Relaxed structures: Im-3m Na(100) on Fm-3m Pt(100)

4 cells of Na(100) on 9 of Pt(100), with [010] along [011]; the film is strained by −0.2% and −0.2% in the plane and +0.8% along its normal. The learned potential PET-MAD placed the film on the substrate, for up to three pairs of terminations. DFT then relaxed up to 6 Å on each side of the interface, with the rest of the substrate held and the rest of the film rigid, and the same atoms of each slab alone.

The interface (Na24Pt54), relaxed in r2SCAN+rVV10:
78
Lattice="8.3482 0 0 0 8.3482 0 0 0 35.84" pbc="T T F"
Pt 1.392 1.393 7.003
Pt 4.175 1.393 7.003
Pt 6.957 1.393 7.003
Pt 1.392 4.176 7.003
Pt 4.175 4.176 7.003
Pt 6.957 4.176 7.003
Pt 1.392 6.959 7.003
Pt 4.175 6.959 7.003
Pt 6.957 6.959 7.003
Pt 0 0 8.915
Pt 2.783 0 8.915
Pt 5.565 0 8.915
Pt 0 2.783 8.915
Pt 2.783 2.783 8.915
Pt 5.565 2.783 8.915
Pt 0 5.565 8.915
Pt 2.783 5.565 8.915
Pt 5.565 5.565 8.915
Pt 1.39 1.391 10.876
Pt 4.173 1.391 10.876
Pt 6.956 1.391 10.876
Pt 1.39 4.174 10.876
Pt 4.173 4.174 10.876
Pt 6.956 4.174 10.876
Pt 1.39 6.957 10.876
Pt 4.173 6.957 10.876
Pt 6.956 6.957 10.876
Pt 2.786 0.001 12.815
Pt 5.565 0.001 12.812
Pt 8.344 0.001 12.814
Pt 2.789 2.776 12.8
Pt 5.565 2.779 12.815
Pt 8.341 2.776 12.8
Pt 2.789 5.573 12.8
Pt 5.565 5.569 12.814
Pt 8.341 5.572 12.8
Pt 1.393 4.174 14.722
Pt 1.391 1.392 14.763
Pt 4.185 1.381 14.796
Pt 6.946 1.381 14.794
Pt 4.174 4.175 14.763
Pt 6.957 4.175 14.762
Pt 1.392 6.957 14.762
Pt 4.186 6.969 14.795
Pt 6.946 6.969 14.793
Pt 2.766 0.001 16.749
Pt 0.019 2.801 16.718
Pt 2.766 2.802 16.723
Pt 5.566 2.8 16.749
Pt 0.018 5.548 16.715
Pt 2.766 5.548 16.72
Pt 0.015 0.001 16.752
Pt 5.567 0.001 16.843
Pt 5.566 5.552 16.751
Na 4.004 1.561 18.868
Na 7.127 1.58 18.871
Na 3.993 6.794 18.871
Na 7.138 6.773 18.874
Na 1.389 4.18 18.956
Na 1.387 0.04 19.303
Na 5.507 4.179 19.301
Na 5.579 0.014 21.5
Na 3.279 2.323 22.445
Na 7.867 2.332 22.447
Na 3.276 6.075 22.452
Na 7.884 6.082 22.456
Na 1.403 0.032 24.927
Na 5.577 0.032 24.927
Na 1.403 4.206 24.927
Na 5.577 4.206 24.927
Na 3.481 2.108 27.02
Na 7.655 2.108 27.02
Na 3.481 6.282 27.02
Na 7.655 6.282 27.02
Na 1.395 0.025 29.142
Na 5.569 0.025 29.142
Na 1.395 4.199 29.142
Na 5.569 4.199 29.142

The strained slab of Im-3m Na(100) alone (Na24), relaxed in r2SCAN+rVV10:
24
Lattice="8.3482 0 0 0 8.3482 0 0 0 24" pbc="T T F"
Na 3.489 2.126 6.549
Na 7.663 2.129 6.547
Na 7.665 6.3 6.548
Na 3.491 6.3 6.551
Na 1.4 0.039 8.691
Na 5.578 0.04 8.691
Na 1.402 4.213 8.692
Na 5.576 4.212 8.692
Na 3.488 2.124 10.864
Na 7.662 2.126 10.866
Na 3.488 6.3 10.863
Na 7.662 6.299 10.865
Na 1.402 0.039 13.061
Na 5.576 0.039 13.061
Na 1.402 4.213 13.061
Na 5.576 4.213 13.061
Na 3.48 2.116 15.154
Na 7.654 2.116 15.154
Na 3.48 6.29 15.154
Na 7.654 6.29 15.154
Na 1.394 0.033 17.276
Na 5.568 0.033 17.276
Na 1.394 4.207 17.276
Na 5.568 4.207 17.276
